Relaxed structures from a DFT study of the reaction Al-O + CH3OH → Al-OCH3 + H-O of one molecule with one Al-O bond in amorphous Al2O3

They can include metastable forms, forms that only their symmetry keeps from distorting, and reference structures, such as a clean host or a free molecule. Many lattices were held, and may come from another functional. Learned potentials proposed many of the starting structures, and made any amorphous part.

A cell of the film with the gas or its products, at a minimum along the reaction's path (44 Al, 1 C, 4 H and 67 O atoms), relaxed in r2SCAN+rVV10:
116
Lattice="10.6139 0.2019 -0.0812 0.2051 10.4397 0.0817 -0.0817 0.0798 10.5084" pbc="T T T"
Al 2.712 0.168 0.035
O 9.327 1.008 0.046
O 2.907 5.944 0.038
Al 6.666 8.204 0.226
O 5.702 1.76 0.284
O 0.631 4.51 0.284
O 4.954 7.838 0.324
Al 4.944 3.346 0.626
Al 1.215 6.198 0.589
Al 9.122 7.191 0.581
O 8.589 4.961 0.7
Al 0.758 8.8 0.662
Al 0.212 1.585 0.762
O 6.905 9.937 0.823
O 5.555 5.057 0.906
O 9.586 8.961 0.85
O 1.901 2.308 0.997
Al 4.275 6.409 1.052
Al 8.641 10.378 1.147
O 1.291 10.434 1.394
O 3.679 0.11 1.629
Al 5.411 0.513 1.56
O 10.321 6.411 1.639
O 1.733 7.671 1.563
O 9.984 2.872 1.746
O 7.484 7.369 1.706
Al 7.146 5.035 1.754
Al 10.345 4.659 1.986
O 4.292 3.073 2.336
O 7.034 3.294 2.373
Al 2.497 2.948 2.548
O 8.559 0.732 2.613
O 3.782 6.623 2.704
H 9.427 8.072 2.844
H 0.181 8.961 2.766
Al 2.527 10.433 2.828
Al 8.659 2.626 2.86
O 1.332 4.236 2.916
O 6.013 0.938 3.183
Al 2.138 7.357 3.194
Al 5.695 2.675 3.409
O 6.998 5.611 3.446
C 10.284 8.477 3.353
O 9.337 4.367 3.505
Al 7.154 7.427 3.52
O 2.231 1.519 3.588
O 0.497 7.292 3.93
O 2.447 9.068 3.867
O 5.523 7.87 4.076
H 9.953 9.248 4.061
Al 7.676 0.477 4.198
O 7.584 9.101 4.299
O 8.285 2.171 4.547
O 2.373 6.056 4.515
Al 4.198 6.717 4.462
Al 8.325 5.259 4.598
Al 1.319 4.524 4.699
O 8.512 6.953 4.871
O 2.812 3.611 4.972
H 0.726 8.831 5.118
O 5.395 2.767 5.152
Al 5.965 9.065 5.334
O 4.604 10.234 5.341
Al 2.032 1.964 5.351
O 0.461 2.862 5.394
O 4.975 5.51 5.437
Al 9.03 8.502 5.506
O 9.338 10.339 5.576
Al 9.393 2.821 5.745
O 1.494 0.287 5.831
O 3.276 7.731 5.806
O 6.7 0.359 5.867
Al 1.583 6.979 5.884
Al 3.097 9.479 5.862
Al 4.243 3.923 5.955
O 0.53 5.452 6.019
O 0.432 8.475 5.983
Al 5.107 1.244 6.105
O 8.442 4.299 6.114
O 3.363 1.868 6.565
O 5.942 7.922 6.679
Al 0.196 10.387 6.715
O 9.443 1.644 7.121
Al 5.211 6.251 7.103
Al 8.238 10.526 7.132
O 8.398 8.706 7.158
O 4.409 4.591 7.573
O 1.445 6.991 7.721
O 3.371 9.572 7.679
Al 8.096 4.771 7.786
Al 0.598 5.424 7.774
O 6.89 5.991 7.793
O 5.214 1.234 7.881
Al 3.459 0.868 8.106
Al 7.189 7.797 8.077
O 10.694 9.933 8.204
O 9.652 5.391 8.425
O 1.817 4.411 8.46
O 4.209 6.867 8.492
O 7.625 0.68 8.652
Al 1.061 8.376 8.714
Al 9.014 1.832 8.94
O 8.188 3.443 8.947
Al 3.414 5.206 8.957
O 6.156 9.019 8.982
Al 4.315 8.607 9.057
O 2.241 1.453 9.231
Al 5.938 0.5 9.322
O 10.563 2.777 9.546
Al 1.818 3.165 9.807
O 7.879 7.495 9.762
O 4.383 10.366 9.787
Al 9.566 4.318 9.908
O 3.602 3.697 10.003
O 0.226 7.402 9.995
O 2.077 9.157 9.97

A cell of the film after the reaction (44 Al, 1 C, 4 H and 67 O atoms), relaxed in r2SCAN+rVV10:
116
Lattice="10.6139 0.2019 -0.0812 0.2051 10.4397 0.0817 -0.0817 0.0798 10.5084" pbc="T T T"
O 5.766 1.695 0.14
O 3.003 5.843 0.069
Al 6.725 8.172 0.202
O 0.68 4.436 0.281
O 5.003 7.792 0.401
Al 5.009 3.292 0.469
Al 1.297 6.144 0.506
Al 0.883 8.695 0.543
Al 0.225 1.479 0.677
O 8.654 5.042 0.694
Al 9.113 7.063 0.67
O 1.979 2.132 0.812
O 5.642 4.993 0.825
O 7.012 9.859 0.828
O 9.746 8.798 0.989
Al 4.368 6.297 1.051
Al 8.766 10.233 1.137
O 1.333 10.352 1.326
O 3.78 0.117 1.482
Al 5.525 0.486 1.473
O 1.866 7.618 1.514
O 9.937 2.868 1.553
O 10.46 6.39 1.64
Al 7.197 5.039 1.735
O 7.528 7.28 1.662
Al 10.452 4.621 1.923
O 4.368 3.036 2.182
O 7.121 3.302 2.331
Al 2.594 2.835 2.352
O 8.666 0.734 2.523
Al 2.633 10.385 2.673
Al 8.721 2.585 2.793
O 1.378 3.976 2.795
O 3.899 6.386 2.757
O 6.078 0.96 3.073
Al 2.41 7.355 3.097
H 0.274 7.719 3.176
Al 5.743 2.671 3.309
O 7.097 5.603 3.433
O 2.382 1.46 3.457
O 9.498 4.373 3.514
Al 7.325 7.461 3.475
H 0.442 9.481 3.646
H 9.562 8.812 3.707
O 2.686 9.023 3.705
C 10.637 8.71 3.798
O 1.594 6.145 4.037
O 5.665 7.842 3.977
Al 7.769 0.42 4.096
O 7.566 9.153 4.064
Al 4.541 6.633 4.389
O 8.362 2.131 4.48
Al 1.172 4.415 4.546
Al 8.424 5.281 4.589
O 8.578 7.003 4.812
O 2.757 3.682 4.927
O 5.351 2.731 5.028
Al 2.064 1.911 5.184
O 0.377 8.131 5.238
O 0.455 2.692 5.259
Al 6.108 9.018 5.279
O 4.642 10.076 5.322
O 5.054 5.38 5.417
O 3.263 7.446 5.415
O 1.533 0.182 5.615
Al 3.082 9.284 5.608
O 9.391 10.197 5.568
O 6.729 0.407 5.684
Al 9.407 2.828 5.697
Al 1.56 6.785 5.698
Al 5.101 1.174 5.917
Al 4.198 3.842 5.911
Al 9.301 8.241 5.909
O 0.608 5.253 6.023
O 8.47 4.295 6.106
O 3.368 1.808 6.399
Al 0.026 0.056 6.472
O 5.873 7.807 6.599
Al 8.21 10.589 6.984
O 9.452 1.628 7.063
Al 5.22 6.153 7.105
O 8.088 8.848 7.083
O 9.796 7.17 7.261
O 4.361 4.549 7.524
O 1.691 7.016 7.468
O 3.169 9.371 7.541
O 5.188 1.09 7.684
Al 8.139 4.726 7.829
Al 0.49 5.633 7.761
O 6.893 5.932 7.83
Al 3.421 0.722 7.9
O 0.264 9.561 7.968
H 9.682 7.63 8.111
Al 7.13 7.754 8.05
Al 1.528 8.475 8.433
O 7.601 0.687 8.535
O 1.751 4.542 8.476
O 9.698 5.16 8.514
O 4.249 6.821 8.523
Al 8.988 1.786 8.902
Al 3.384 5.183 8.914
O 2.237 1.432 8.998
O 8.135 3.366 9.011
O 6.12 8.934 8.999
Al 5.923 0.481 9.166
Al 4.3 8.529 9.192
O 10.571 2.683 9.493
Al 1.798 3.137 9.644
O 4.38 10.363 9.616
O 7.988 7.532 9.734
O 0.517 7.39 9.808
O 3.614 3.621 9.899
O 2.277 9.159 9.93
Al 9.587 4.193 9.965
Al 2.682 0.378 10.436
O 9.325 0.884 10.431

A cell of the film with the gas or its products, at a minimum along the reaction's path (44 Al, 1 C, 4 H and 67 O atoms), relaxed in r2SCAN+rVV10:
116
Lattice="10.4533 0.2593 -0.0187 0.2616 10.7563 0.1645 -0.0175 0.165 10.5289" pbc="T T T"
H 5.002 6.1 0.146
O 3.862 8.097 0.183
H 3.996 4.678 0.33
O 0.477 1.453 0.406
Al 2.085 8.226 0.357
O 1.585 9.879 0.414
Al 0.358 5.685 0.687
O 5.312 3.286 0.824
O 0.778 4.027 0.832
O 6.485 7.238 0.761
Al 2.05 0.672 0.972
Al 7.557 5.812 1.002
Al 8.306 9.708 1.17
O 1.66 6.753 1.254
Al 6.886 2.024 1.405
O 2.861 2.375 1.395
O 9.228 6.269 1.448
O 9.489 10.983 1.422
Al 4.904 7.585 1.567
O 6.769 0.238 1.7
O 8.428 2.837 2.051
Al 9.718 1.639 2.199
Al 1.607 3.304 2.184
O 4.207 6.084 2.305
Al 5.16 4.391 2.407
O 6.817 5.03 2.402
O 8.591 8.701 2.669
O 4.949 8.945 2.684
O 2.259 10.791 2.78
O 0.636 2.151 3.031
O 6.155 2.634 3.023
Al 2.397 6.379 3.005
Al 9.351 7.061 3.047
Al 6.029 10.303 3.081
O 2.011 4.609 3.23
O 4.439 0.492 3.434
Al 7.658 3.743 3.409
O 0.571 6.815 3.541
O 2.602 8.147 3.623
Al 3.482 9.753 3.568
O 9.287 0.729 3.715
Al 8.769 9.934 4.001
Al 4.721 2.139 4.119
O 4.56 4.059 4.076
O 8.633 5.895 4.093
Al 1.675 1.063 4.173
O 7.087 10.175 4.445
O 2.91 2.319 4.455
Al 1.033 8.111 4.601
Al 2.652 4.048 4.847
O 8.343 3.027 4.861
O 9.871 8.999 5.028
O 3.15 5.756 5.095
O 2.758 10.3 5.135
Al 9.217 1.506 5.352
O 0.543 1.379 5.536
Al 4.982 5.14 5.531
O 5.646 1.82 5.59
O 6.738 4.878 5.567
Al 7.991 6.173 5.657
O 5.084 6.909 6.025
O 7.643 7.819 6.041
Al 6.691 11.002 6.109
O 1.604 7.701 6.161
O 8.559 10.871 6.239
Al 3.267 7.038 6.302
O 5.366 9.778 6.307
Al 7.931 3.777 6.467
O 1.687 3.863 6.484
Al 8.831 9.1 6.639
O 4.326 3.89 6.726
Al 3.631 10.242 6.671
Al 0.579 2.519 6.862
Al 6.036 8.213 6.863
O 9.242 2.557 7.011
O 8.743 5.34 7.059
O 3.635 1.093 7.267
Al 5.102 2.191 7.327
O 3.489 8.56 7.37
Al 1.463 8.683 7.635
O 6.37 0.909 7.692
Al 2.935 4.391 7.768
O 3.119 6.146 7.846
O 10.137 8.761 7.763
O 1.945 10.337 7.766
O 7.451 9.227 7.931
O 7.107 3.417 7.979
O 1.054 1.976 8.438
Al 2.397 0.872 8.492
H 5.435 5.858 8.648
O 5.502 7.626 8.588
Al 8.524 2.434 8.782
Al 8.84 5.414 8.903
Al 3.675 7.634 8.896
Al 7.585 10.722 8.916
O 8.971 0.677 9.004
O 4.901 2.621 9.041
O 5.032 5.066 9.093
O 9.62 3.796 9.224
O 8.219 7.149 9.179
O 1.827 7.947 9.217
Al 9.798 7.949 9.271
O 2.516 3.713 9.389
O 10.414 6.29 9.504
Al 6.277 3.633 9.614
Al 6.86 8.158 9.584
Al 0.779 3.108 9.875
H 3.332 6.012 9.899
O 3.126 0.972 10.081
O 7.46 4.972 10.111
O 7.33 2.253 10.198
C 4.303 5.606 10.185
O 7.133 9.745 10.331
Al 3.776 2.66 10.374
O 9.697 9.141 10.543
Al 10.39 10.911 10.478

A cell of the film after the reaction (44 Al, 1 C, 4 H and 67 O atoms), relaxed in r2SCAN+rVV10:
116
Lattice="10.4533 0.2593 -0.0187 0.2616 10.7563 0.1645 -0.0175 0.165 10.5289" pbc="T T T"
H 5.017 5.99 0.124
O 3.881 8.091 0.172
Al 2.117 8.206 0.379
O 0.451 1.45 0.458
H 3.807 4.739 0.482
O 1.606 9.851 0.514
Al 0.38 5.686 0.715
O 5.349 3.245 0.824
O 6.506 7.266 0.755
O 0.807 4.031 0.885
Al 2.043 0.674 1.02
Al 7.554 5.824 0.958
Al 8.287 9.693 1.168
O 1.691 6.74 1.281
Al 6.884 2.053 1.358
O 2.875 2.367 1.437
O 9.226 6.255 1.44
O 9.464 10.97 1.44
O 6.734 0.271 1.637
Al 4.922 7.602 1.555
O 8.434 2.83 2.014
Al 9.741 1.642 2.188
Al 1.635 3.314 2.247
O 4.239 6.123 2.342
Al 5.161 4.422 2.379
O 6.833 5.023 2.359
O 8.566 8.699 2.674
O 4.936 8.983 2.662
O 2.223 10.825 2.834
O 6.181 2.627 3.026
Al 9.35 7.062 3.036
Al 6.009 10.352 3.046
O 0.621 2.18 3.072
Al 2.422 6.384 3.055
O 2.006 4.621 3.292
O 4.417 0.525 3.426
Al 7.66 3.734 3.383
O 0.568 6.839 3.535
O 2.604 8.173 3.645
Al 3.467 9.784 3.589
O 9.314 0.729 3.711
O 4.566 4.075 4.036
Al 8.766 9.942 3.996
Al 4.71 2.171 4.11
O 8.656 5.889 4.094
Al 1.654 1.1 4.229
O 7.08 10.224 4.408
O 2.898 2.35 4.497
Al 1.028 8.129 4.601
O 8.365 3.033 4.856
Al 2.623 4.068 4.95
O 9.864 9.005 5.023
O 3.148 5.798 5.071
O 2.745 10.339 5.166
Al 9.21 1.502 5.333
Al 4.959 5.208 5.439
O 6.725 4.91 5.491
O 0.5 1.466 5.6
O 5.628 1.829 5.581
Al 7.984 6.192 5.64
Al 6.44 0.264 5.92
O 5.074 6.953 5.999
O 7.644 7.832 6.029
O 1.596 7.723 6.161
O 8.574 10.876 6.209
Al 3.258 7.065 6.311
O 5.368 9.815 6.32
Al 7.9 3.783 6.418
O 1.71 3.901 6.581
Al 8.847 9.102 6.634
O 4.329 3.94 6.673
Al 3.626 10.261 6.695
Al 0.536 2.619 6.919
Al 6.035 8.238 6.871
O 9.111 2.603 7.126
O 8.679 5.32 7.076
O 3.613 1.117 7.279
Al 5.103 2.169 7.325
O 3.465 8.587 7.388
H 6.076 4.398 7.518
Al 1.482 8.698 7.648
O 6.471 0.987 7.655
O 6.67 3.654 7.756
O 10.148 8.772 7.764
O 1.921 10.365 7.783
Al 3.145 4.449 7.943
O 3.1 6.202 7.855
O 7.478 9.261 7.895
Al 2.35 0.916 8.493
O 0.943 1.973 8.482
O 5.515 7.729 8.573
Al 8.777 2.344 8.942
Al 8.847 5.459 8.919
Al 3.732 7.613 8.896
Al 7.618 10.734 8.887
O 9.043 0.597 9.051
O 4.909 2.474 9.072
O 4.752 4.87 9.145
O 8.269 7.187 9.188
O 1.783 7.969 9.245
O 9.638 3.848 9.292
Al 9.882 7.954 9.285
O 2.503 3.642 9.431
O 10.44 6.276 9.524
Al 6.161 3.676 9.629
Al 6.875 8.163 9.568
Al 0.809 3.13 9.938
O 7.394 5.004 10.036
H 3.3 6.083 10.001
O 3.058 0.972 10.095
O 7.373 2.336 10.077
C 4.225 5.535 10.227
O 7.163 9.759 10.297
Al 3.772 2.633 10.394
O 9.723 9.096 10.6
Al 10.42 10.817 10.552

A cell of the film with the gas or its products, at a minimum along the reaction's path (44 Al, 1 C, 4 H and 67 O atoms), relaxed in r2SCAN+rVV10:
116
Lattice="10.3617 -0.0377 0.2703 -0.0327 10.7038 -0.0019 0.276 0.0016 10.5799" pbc="T T T"
O 2.642 10.003 0.23
Al 4.975 2.055 0.439
Al 5.366 4.897 0.427
O 5.241 0.277 0.643
O 3.996 3.708 0.59
O 9.711 9.751 0.612
Al 7.918 5.93 0.871
Al 1.869 7.381 0.862
O 9.555 5.256 1.021
Al 4.521 7.895 0.951
O 4.99 6.29 1.451
O 6.781 4.577 1.552
O 1.957 5.78 1.59
O 7.51 0.43 1.792
Al 2.22 3.959 1.757
O 0.342 7.664 1.777
O 10.073 1.422 1.857
Al 2.751 10.146 1.902
O 2.369 2.017 2.172
Al 0.215 5.856 2.17
O 7.666 7.043 2.228
O 2.998 8.311 2.16
O 5.397 2.336 2.25
Al 10.028 9.231 2.257
O 1.06 10.298 2.332
Al 5.941 10.415 2.268
O 5.505 8.623 2.364
Al 8.562 1.361 2.727
O 0.572 4.184 2.762
O 4.09 0.143 2.921
Al 0.914 1.294 2.908
Al 6.613 3.47 2.895
Al 5.976 6.854 2.888
Al 3.849 2.129 3.153
O 8.285 3.038 3.228
O 3.371 3.941 3.288
O 8.916 8.961 3.591
H 1.502 8.875 3.726
Al 8.296 7.311 3.946
Al 3.345 7.856 3.903
O 4.555 6.595 3.969
O 9.765 6.223 4.064
O 6.317 10.588 4.068
Al 9.739 3.603 4.206
O 8.965 0.652 4.295
O 7.034 6.048 4.271
O 1.888 0.108 4.435
O 0.353 2.208 4.385
Al 3.418 5.296 4.354
O 2.166 6.594 4.495
O 6.042 3.649 4.6
H 0.19 9.537 4.593
C 1.273 9.512 4.573
Al 4.674 10.629 4.699
Al 7.881 9.989 4.76
O 4.154 1.691 4.878
O 3.738 9.107 5.08
Al 0.527 6.408 5.184
O 7.264 8.342 5.256
H 1.863 0.439 5.362
H 1.702 9.037 5.435
Al 7.078 4.824 5.465
O 8.702 4.13 5.65
Al 4.787 3.088 5.731
Al 9.786 1.068 5.916
O 3.852 4.621 5.944
O 0.664 4.867 6.04
O 10.366 7.676 6.398
O 5.307 10.2 6.46
O 8.389 10.612 6.481
O 0.684 0.128 6.583
Al 6.211 8.502 6.618
O 6.242 5.158 6.987
Al 0.495 9.094 7.037
Al 3.727 9.322 6.995
O 4.753 7.57 7.12
O 10.234 2.295 7.213
O 5.465 2.5 7.229
Al 9.519 3.907 7.287
Al 4.47 5.722 7.33
O 3.109 0.649 7.379
Al 1.601 4.71 7.516
Al 1.406 1.538 7.603
O 2.178 8.731 7.647
Al 5 0.854 7.768
O 2.711 6.019 7.873
O 2.313 3.159 7.959
O 8.004 3.433 8.141
O 7.209 8.539 8.066
Al 8.191 10.188 8.197
Al 6.256 3.834 8.315
O 6.557 0.365 8.621
O 9.688 9.146 8.576
O 10.442 4.646 8.74
O 4.301 9.898 8.714
O 4.622 4.559 8.799
Al 2.535 7.464 8.847
O 1.26 0.908 9.299
Al 2.933 0.255 9.385
O 8.808 0.65 9.416
Al 7.127 7.408 9.433
Al 8.103 2.263 9.49
Al 3.31 3.419 9.513
O 4.045 1.72 9.593
Al 5.695 10.035 9.782
O 6.809 5.711 9.877
O 1.128 7.513 9.866
O 6.475 2.874 9.985
Al 9.985 8.373 10.107
O 8.645 7.288 10.271
O 3.564 7.407 10.286
O 6.029 8.434 10.344
Al 10.518 4.085 10.444
O 9.499 2.684 10.459
O 1.847 3.743 10.563
Al 10.139 0.852 10.668

A cell of the film with the gas or its products, at a minimum along the reaction's path (44 Al, 1 C, 4 H and 67 O atoms), relaxed in r2SCAN+rVV10:
116
Lattice="10.3617 -0.0377 0.2703 -0.0327 10.7038 -0.0019 0.276 0.0016 10.5799" pbc="T T T"
Al 5.302 4.913 0.34
Al 4.817 2.199 0.55
O 3.822 3.808 0.623
O 9.81 9.802 0.632
O 2.556 10.028 0.643
Al 1.792 7.228 0.669
O 5.036 0.44 0.775
Al 7.864 6.057 0.784
O 9.403 5.18 0.89
Al 4.392 7.976 0.922
O 1.71 5.618 1.324
O 4.997 6.382 1.285
O 9.838 1.626 1.646
Al 2.232 3.962 1.646
O 0.319 7.69 1.667
O 7.353 0.421 1.794
O 6.603 4.769 1.791
Al 0.09 5.726 2.029
O 2.941 7.648 1.998
O 2.385 2.01 2.147
O 7.608 7.104 2.226
Al 2.537 10.658 2.247
O 5.304 2.501 2.323
Al 10.12 9.328 2.321
O 5.042 8.846 2.442
Al 5.745 10.546 2.38
H 2.273 8.222 2.462
O 0.829 0.04 2.57
Al 8.418 1.402 2.702
Al 0.641 1.855 2.688
O 0.54 3.957 2.671
Al 6.086 6.315 2.774
Al 6.601 3.486 3.019
O 4.061 0.42 3.168
Al 3.805 2.289 3.297
O 8.22 3.039 3.254
O 3.253 4.054 3.3
O 2.416 9.256 3.469
O 8.999 8.936 3.639
Al 3.841 8.102 3.761
O 4.757 6.55 3.91
Al 8.281 7.326 3.947
O 9.863 6.11 3.972
O 6.332 10.676 4.144
O 8.953 0.693 4.242
Al 3.452 5.444 4.346
O 7.218 5.933 4.29
O 0.443 2.236 4.443
O 2.383 6.83 4.46
H 0.675 9.675 4.454
Al 10.185 3.899 4.637
C 1.744 9.723 4.608
O 6.066 3.679 4.733
Al 7.918 9.999 4.741
H 2.08 0.04 4.846
Al 4.803 0.133 4.922
O 4.117 1.872 5.021
Al 0.739 6.562 4.971
O 7.236 8.367 5.26
O 4.19 9.111 5.264
H 2.044 9.059 5.408
Al 7.171 4.806 5.573
O 0.949 4.859 5.579
Al 9.852 1.025 5.816
Al 4.765 3.243 5.845
O 8.805 4.166 5.861
O 3.873 4.768 5.944
O 10.415 7.706 6.228
O 8.424 10.603 6.445
O 0.685 0.066 6.505
Al 6.095 8.619 6.57
O 5.383 10.43 6.709
Al 0.591 9.056 6.922
O 6.247 5.186 7.056
Al 3.718 9.563 7.114
O 3.131 0.658 7.25
O 10.245 2.212 7.199
Al 1.549 4.652 7.255
O 4.796 7.602 7.317
O 5.256 2.67 7.396
Al 4.454 5.815 7.359
Al 1.467 1.428 7.522
Al 9.288 3.617 7.509
O 2.225 8.748 7.591
O 2.291 3.154 7.844
O 2.612 5.97 7.772
Al 4.832 1.048 7.964
O 7.744 3.179 8.125
O 7.154 8.686 8.071
Al 8.405 10.008 8.088
Al 6.158 3.92 8.394
O 10.38 4.606 8.534
O 9.824 9.036 8.512
Al 2.502 7.431 8.71
O 6.37 0.808 8.935
O 4.566 4.717 8.919
O 4.195 10.07 8.924
O 1.252 0.834 9.27
O 8.689 0.433 9.41
Al 3.176 3.489 9.443
Al 7.744 1.978 9.468
Al 7.041 7.551 9.452
O 3.881 1.81 9.665
O 1.075 7.426 9.729
Al 2.863 0.263 9.778
O 6.874 5.782 9.906
Al 5.677 10.223 9.927
O 9.328 2.616 10.113
O 3.515 7.464 10.133
Al 10.022 8.407 10.136
O 6.331 3.126 10.175
Al 10.382 3.996 10.291
O 8.583 7.457 10.28
O 5.991 8.592 10.417
O 1.69 3.608 10.459
Al 10.048 0.855 10.563

A cell of the film after the reaction (44 Al, 1 C, 4 H and 67 O atoms), relaxed in r2SCAN+rVV10:
116
Lattice="10.3617 -0.0377 0.2703 -0.0327 10.7038 -0.0019 0.276 0.0016 10.5799" pbc="T T T"
Al 5.377 4.877 0.362
Al 4.811 2.193 0.579
O 3.856 3.827 0.645
Al 1.806 7.425 0.743
O 9.812 9.828 0.687
O 2.518 9.912 0.663
O 5.016 0.426 0.789
Al 7.902 6.067 0.82
O 9.45 5.206 0.918
Al 4.492 7.956 0.93
O 5.09 6.361 1.288
O 1.784 5.707 1.354
O 9.858 1.66 1.671
Al 2.249 3.993 1.656
O 0.311 7.713 1.713
O 7.342 0.495 1.817
O 6.646 4.739 1.831
Al 0.136 5.783 2.049
O 2.402 2.075 2.124
H 3.072 6.559 2.088
O 3.083 7.538 2.064
O 7.629 7.099 2.265
Al 2.539 10.522 2.285
O 5.308 2.478 2.353
O 5.035 8.882 2.434
Al 10.142 9.348 2.379
Al 5.744 10.573 2.398
O 0.853 0.075 2.583
Al 8.451 1.424 2.734
Al 0.691 1.877 2.686
O 0.578 4.015 2.681
Al 6.12 6.289 2.822
Al 6.617 3.454 3.052
O 4.019 0.408 3.181
Al 3.789 2.285 3.306
O 8.251 3.056 3.312
O 3.285 4.075 3.328
O 2.328 9.173 3.467
O 9 8.952 3.672
Al 3.756 8.094 3.763
O 4.754 6.553 3.915
O 9.874 6.123 4.001
Al 8.298 7.336 3.985
O 6.352 -0.023 4.165
O 8.958 0.695 4.268
O 7.226 5.946 4.335
O 0.45 2.253 4.436
Al 3.486 5.427 4.419
O 2.396 6.792 4.506
H 0.634 9.679 4.488
Al 10.18 3.913 4.633
C 1.711 9.7 4.606
H 2.073 0.014 4.831
O 6.076 3.676 4.759
Al 7.912 10.014 4.77
Al 4.781 0.113 4.931
O 4.121 1.863 5.029
Al 0.747 6.554 5.01
O 7.246 8.377 5.286
O 4.138 9.118 5.265
H 2.009 9.053 5.421
O 0.954 4.85 5.612
Al 7.186 4.8 5.6
Al 9.878 1.032 5.83
Al 4.78 3.217 5.869
O 8.818 4.168 5.885
O 3.894 4.745 6.001
O 10.423 7.693 6.275
O 0.703 0.068 6.533
O 8.436 10.62 6.471
Al 6.13 8.611 6.613
O 5.394 10.394 6.726
Al 0.613 9.053 6.95
O 6.27 5.179 7.084
Al 3.725 9.544 7.114
O 10.276 2.216 7.215
O 3.153 0.648 7.265
Al 1.567 4.65 7.284
O 4.819 7.596 7.331
O 5.277 2.644 7.416
Al 4.479 5.808 7.4
Al 9.311 3.616 7.527
Al 1.493 1.423 7.552
O 2.244 8.733 7.621
O 2.633 5.966 7.826
O 2.309 3.15 7.878
Al 4.847 1.021 7.984
O 7.767 3.167 8.149
O 7.2 8.675 8.09
Al 8.43 10.024 8.112
Al 6.178 3.898 8.404
O 9.848 9.057 8.544
O 10.396 4.612 8.556
Al 2.528 7.431 8.763
O 4.599 4.704 8.937
O 6.393 0.799 8.954
O 4.213 10.067 8.954
O 1.28 0.829 9.311
O 8.712 0.441 9.445
Al 7.766 1.979 9.501
Al 3.199 3.496 9.47
Al 7.1 7.535 9.464
O 3.88 1.804 9.707
Al 2.883 0.234 9.832
O 1.111 7.502 9.787
O 6.937 5.766 9.926
Al 5.702 10.218 9.947
O 9.354 2.63 10.136
O 6.348 3.112 10.203
O 3.551 7.502 10.183
Al 10.036 8.447 10.174
Al 10.401 4.018 10.313
O 8.622 7.464 10.317
O 6.056 8.591 10.422
O 1.716 3.668 10.485
Al 10.07 0.873 10.596

A cell of the film after the gas was taken out (44 Al and 66 O atoms), relaxed in r2SCAN+rVV10:
110
Lattice="10.3617 -0.0377 0.2703 -0.0327 10.7038 -0.0019 0.276 0.0016 10.5799" pbc="T T T"
Al 4.954 2.107 0.446
O 2.385 10.178 0.425
Al 5.369 4.984 0.478
O 4.002 3.789 0.583
O 5.163 0.311 0.653
O 9.839 9.778 0.702
Al 7.913 6.009 0.882
Al 1.875 7.465 0.872
O 9.551 5.305 0.996
Al 4.544 7.956 0.991
O 6.789 4.619 1.549
O 1.963 5.839 1.544
O 4.974 6.351 1.53
Al 2.267 4.044 1.713
O 7.462 0.513 1.768
O 10.094 1.344 1.828
O 0.385 7.729 1.846
O 2.4 2.113 2.138
Al 0.227 5.893 2.142
Al 2.706 10.169 2.078
O 5.396 2.386 2.243
O 2.988 8.371 2.211
O 7.641 7.099 2.257
Al 5.915 10.496 2.286
O 5.507 8.716 2.366
Al 10.144 9.317 2.421
Al 8.56 1.388 2.699
O 0.6 4.199 2.709
Al 0.925 1.448 2.823
Al 6.638 3.505 2.881
O 1.142 10.363 2.894
O 4.054 0.239 2.97
Al 5.959 6.966 2.962
Al 3.856 2.229 3.158
O 8.328 3.084 3.164
O 3.408 4.045 3.265
O 8.931 9.003 3.646
O 9.731 6.176 4.029
Al 8.302 7.349 3.963
Al 3.215 7.957 3.973
O 4.529 6.78 4.054
O 6.273 10.641 4.096
Al 9.759 3.647 4.176
O 8.892 0.725 4.285
O 0.395 2.222 4.322
O 7.021 6.084 4.299
Al 3.455 5.39 4.351
O 2.132 6.611 4.455
O 6.068 3.659 4.588
Al 4.652 0.004 4.716
Al 7.865 10.024 4.778
O 4.113 1.774 4.879
Al 0.505 6.45 5.132
O 3.396 9.336 5.058
O 7.19 8.388 5.246
Al 7.104 4.829 5.461
O 8.718 4.108 5.635
Al 4.799 3.14 5.733
Al 9.866 1.021 5.814
O 3.875 4.677 5.927
O 0.648 4.934 6.04
O 10.382 7.849 6.141
O 0.831 0.087 6.299
O 5.209 10.169 6.457
O 8.445 10.61 6.475
Al 6.136 8.499 6.631
Al 0.505 9.154 6.902
Al 3.499 9.587 6.933
O 6.272 5.114 6.988
O 10.272 2.245 7.142
O 4.756 7.515 7.133
O 5.461 2.496 7.218
O 3.149 0.701 7.287
Al 9.53 3.85 7.268
Al 4.491 5.73 7.34
Al 1.476 1.512 7.453
Al 1.594 4.739 7.51
O 2.129 8.738 7.618
Al 4.975 0.873 7.776
O 2.331 3.182 7.903
O 2.716 6.019 7.931
O 7.215 8.552 8.043
O 8.023 3.388 8.143
Al 8.204 10.177 8.172
Al 6.267 3.794 8.299
O 9.757 9.185 8.534
O 6.522 0.345 8.589
O 10.429 4.62 8.72
O 4.653 4.563 8.784
Al 2.574 7.521 8.837
O 4.182 9.98 8.803
O 1.243 0.904 9.178
Al 7.145 7.475 9.446
Al 2.889 0.329 9.542
O 8.771 0.614 9.451
Al 8.11 2.249 9.518
Al 3.304 3.477 9.473
O 4.001 1.781 9.615
Al 5.66 10.075 9.789
O 6.818 5.801 9.943
O 1.162 7.564 9.879
O 6.477 2.854 9.974
Al 10.035 8.45 10.115
O 8.667 7.388 10.288
O 3.578 7.552 10.317
Al 10.51 4.105 10.434
O 6.034 8.49 10.352
O 9.527 2.667 10.464
O 1.851 3.784 10.533
Al 10.166 0.833 10.621
